Relaxed crystal structures

KSc3Zr2S6 (P-3m1), relaxed in r2SCAN:
{"group": "P-3m1", "cell": {"a": 3.723, "c": 19.315}, "sites": [["K", "1a", 0, 0, 0], ["S", "2d", "1/3", "2/3", 0.1163], ["Sc", "2d", "2/3", "1/3", 0.1898], ["S", "2c", 0, 0, 0.266], ["Zr", "2d", "1/3", "2/3", 0.3436], ["S", "2d", "2/3", "1/3", 0.4245], ["Sc", "1b", 0, 0, 0.5]]}

CsSc4RuS4 (R-3m), relaxed in r2SCAN:
{"group": "R-3m", "cell": {"a": 3.682, "c": 53.502}, "sites": [["Cs", "3a", 0, 0, 0], ["S", "6c", 0, 0, 0.7158], ["Sc", "6c", 0, 0, 0.4089], ["S", "6c", 0, 0, 0.1044], ["Sc", "6c", 0, 0, 0.8034], ["Ru", "3b", 0, 0, 0.5]]}

CsSc3Th2S6 (P-3m1), relaxed in r2SCAN:
{"group": "P-3m1", "cell": {"a": 3.782, "c": 21.454}, "sites": [["Cs", "1a", 0, 0, 0], ["S", "2d", "1/3", "2/3", 0.1217], ["Sc", "2d", "2/3", "1/3", 0.1868], ["S", "2c", 0, 0, 0.2545], ["Th", "2d", "1/3", "2/3", 0.3435], ["S", "2d", "2/3", "1/3", 0.433], ["Sc", "1b", 0, 0, 0.5]]}

CsSc3Th2S6 (R-3m), relaxed in r2SCAN:
{"group": "R-3m", "cell": {"a": 3.84, "c": 63.75}, "sites": [["Cs", "3a", 0, 0, 0], ["S", "6c", 0, 0, 0.374], ["Th", "6c", 0, 0, 0.735], ["S", "6c", 0, 0, 0.0971], ["Sc", "6c", 0, 0, 0.4501], ["S", "6c", 0, 0, 0.8096], ["Sc", "3b", 0, 0, 0.5]]}

CsSc3Th2S6 (P-3m1), relaxed in r2SCAN:
{"group": "P-3m1", "cell": {"a": 3.869, "c": 20.805}, "sites": [["Cs", "1a", 0, 0, 0], ["S", "2d", "1/3", "2/3", 0.1243], ["Th", "2d", "2/3", "1/3", 0.208], ["S", "2c", 0, 0, 0.2946], ["Sc", "2d", "1/3", "2/3", 0.3568], ["S", "2d", "2/3", "1/3", 0.4306], ["Sc", "1b", 0, 0, 0.5]]}

CsSc3Th2Se6 (P-3m1), relaxed in r2SCAN:
{"group": "P-3m1", "cell": {"a": 3.913, "c": 22.61}, "sites": [["Cs", "1a", 0, 0, 0], ["Se", "2d", "1/3", "2/3", 0.1193], ["Sc", "2d", "2/3", "1/3", 0.1853], ["Se", "2c", 0, 0, 0.2532], ["Th", "2d", "1/3", "2/3", 0.3421], ["Se", "2d", "2/3", "1/3", 0.4323], ["Sc", "1b", 0, 0, 0.5]]}

CsSc3Th2Se6 (R-3m), relaxed in r2SCAN:
{"group": "R-3m", "cell": {"a": 3.95, "c": 67.199}, "sites": [["Cs", "3a", 0, 0, 0], ["Se", "6c", 0, 0, 0.7067], ["Sc", "6c", 0, 0, 0.3952], ["Se", "6c", 0, 0, 0.085], ["Th", "6c", 0, 0, 0.781], ["Se", "6c", 0, 0, 0.1438], ["Sc", "3b", 0, 0, 0.5]]}

RbSc3Th2Se6 (P-3m1), relaxed in r2SCAN:
{"group": "P-3m1", "cell": {"a": 3.903, "c": 22.269}, "sites": [["Rb", "1a", 0, 0, 0], ["Se", "2d", "1/3", "2/3", 0.1121], ["Sc", "2d", "2/3", "1/3", 0.1795], ["Se", "2c", 0, 0, 0.2485], ["Th", "2d", "1/3", "2/3", 0.339], ["Se", "2d", "2/3", "1/3", 0.431], ["Sc", "1b", 0, 0, 0.5]]}

CsSc3Th2Se6 (R-3m), relaxed in r2SCAN:
{"group": "R-3m", "cell": {"a": 3.852, "c": 70.4}, "sites": [["Cs", "3a", 0, 0, 0], ["Se", "6c", 0, 0, 0.7052], ["Sc", "6c", 0, 0, 0.3927], ["Se", "6c", 0, 0, 0.0832], ["Th", "6c", 0, 0, 0.4467], ["Se", "6c", 0, 0, 0.8103], ["Sc", "3b", 0, 0, 0.5]]}

CsSc2PaS4 (R-3m), relaxed in PBEsol:
{"group": "R-3m", "cell": {"a": 3.696, "c": 43.145}, "sites": [["Cs", "3a", 0, 0, 0], ["S", "6c", 0, 0, 0.3926], ["Sc", "6c", 0, 0, 0.7586], ["S", "6c", 0, 0, 0.1259], ["Pa", "3b", 0, 0, 0.5]]}

CsSc2PaS4 (R-3m), relaxed in r2SCAN:
{"group": "R-3m", "cell": {"a": 3.747, "c": 43.793}, "sites": [["Cs", "3a", 0, 0, 0], ["S", "6c", 0, 0, 0.3931], ["Sc", "6c", 0, 0, 0.7586], ["S", "6c", 0, 0, 0.1257], ["Pa", "3b", 0, 0, 0.5]]}

Cs3Sc8Th3Se16 (R-3m), relaxed in PBEsol:
{"group": "R-3m", "cell": {"a": 7.775, "c": 45.255}, "sites": [["Cs", "9e", 0.5, 0, 0], ["Se", "6c", 0, 0, 0.3919], ["Se", "18h", 0.4995, 0.5005, 0.3926], ["Sc", "6c", 0, 0, 0.7575], ["Sc", "18h", 0.5, 0.5, 0.7577], ["Se", "6c", 0, 0, 0.1242], ["Se", "18h", 0.4951, 0.5049, 0.1262], ["Th", "9d", 0.5, 0, 0.5]]}

Cs3Sc8Zr3Se16 (R3m), relaxed in PBEsol:
{"group": "R3m", "cell": {"a": 7.689, "c": 43.65}, "sites": [["Cs", "9b", 0.5001, 0.4999, 0], ["Se", "3a", 0, 0, 0.3943], ["Se", "9b", 0.5001, 0.4999, 0.3946], ["Se", "3a", 0, 0, 0.6053], ["Se", "9b", 0.4989, 0.5011, 0.6052], ["Sc", "3a", 0, 0, 0.761], ["Sc", "9b", 0.502, 0.498, 0.7618], ["Sc", "3a", 0, 0, 0.2376], ["Sc", "9b", 0.5021, 0.4979, 0.2387], ["Se", "3a", 0, 0, 0.1254], ["Se", "9b", 0.5015, 0.4985, 0.1328], ["Se", "3a", 0, 0, 0.8653], ["Se", "9b", 0.5057, 0.4943, 0.8693], ["Zr", "9b", 0.5233, 0.4767, 0.4993]]}

Cs3Sc8Th3Se16 (P3m1), relaxed in PBEsol:
{"group": "P3m1", "cell": {"a": 7.769, "c": 15.14}, "sites": [["Cs", "3d", 0.8328, 0.1672, 0], ["Se", "1a", 0, 0, 0.1791], ["Se", "3d", 0.4994, 0.5006, 0.1808], ["Sc", "1b", "1/3", "2/3", 0.2732], ["Sc", "3d", 0.833, 0.167, 0.2771], ["Se", "1c", "2/3", "1/3", 0.3759], ["Se", "3d", 0.1628, 0.8372, 0.3812], ["Th", "3d", 0.5004, 0.4996, 0.5028], ["Se", "1b", "1/3", "2/3", 0.6296], ["Se", "3d", 0.8385, 0.1615, 0.6238], ["Sc", "1c", "2/3", "1/3", 0.7292], ["Sc", "3d", 0.1667, 0.8333, 0.729], ["Se", "1a", 0, 0, 0.8267], ["Se", "3d", 0.5006, 0.4994, 0.8239]]}

Cs3Sc8Th3S16 (R-3m), relaxed in PBEsol:
{"group": "R-3m", "cell": {"a": 7.471, "c": 43.428}, "sites": [["Cs", "9e", 0.5, 0, 0], ["S", "6c", 0, 0, 0.3929], ["S", "18h", 0.4996, 0.5004, 0.3934], ["Sc", "6c", 0, 0, 0.7568], ["Sc", "18h", 0.5, 0.5, 0.7579], ["S", "6c", 0, 0, 0.1243], ["S", "18h", 0.4975, 0.5025, 0.1258], ["Th", "9d", 0.5, 0, 0.5]]}

Cs3Sc8Th3Se16 (R-3m), relaxed in r2SCAN:
{"group": "R-3m", "cell": {"a": 7.879, "c": 45.964}, "sites": [["Cs", "9e", 0.5, 0, 0], ["Se", "6c", 0, 0, 0.3926], ["Se", "18h", 0.4998, 0.5002, 0.3931], ["Sc", "6c", 0, 0, 0.757], ["Sc", "18h", 0.5, 0.5, 0.7578], ["Se", "6c", 0, 0, 0.1242], ["Se", "18h", 0.4969, 0.5031, 0.126], ["Th", "9d", 0.5, 0, 0.5]]}

CsSc2PaS4 (P63/mmc), relaxed in r2SCAN:
{"group": "P6_3/mmc", "cell": {"a": 3.747, "c": 29.173}, "sites": [["Cs", "2c", "1/3", "2/3", 0.25], ["Pa", "2a", 0, 0, 0], ["S", "4f", "1/3", "2/3", 0.0615], ["Sc", "4f", "1/3", "2/3", 0.6122], ["S", "4e", 0, 0, 0.1605]]}

CsSc2PaS4 (P-6m2), relaxed in r2SCAN:
{"group": "P-6m2", "cell": {"a": 3.763, "c": 14.64}, "sites": [["Cs", "1d", "1/3", "2/3", 0.5], ["Pa", "1a", 0, 0, 0], ["S", "2h", "1/3", "2/3", 0.1247], ["Sc", "2i", "2/3", "1/3", 0.2264], ["S", "2g", 0, 0, 0.3218]]}
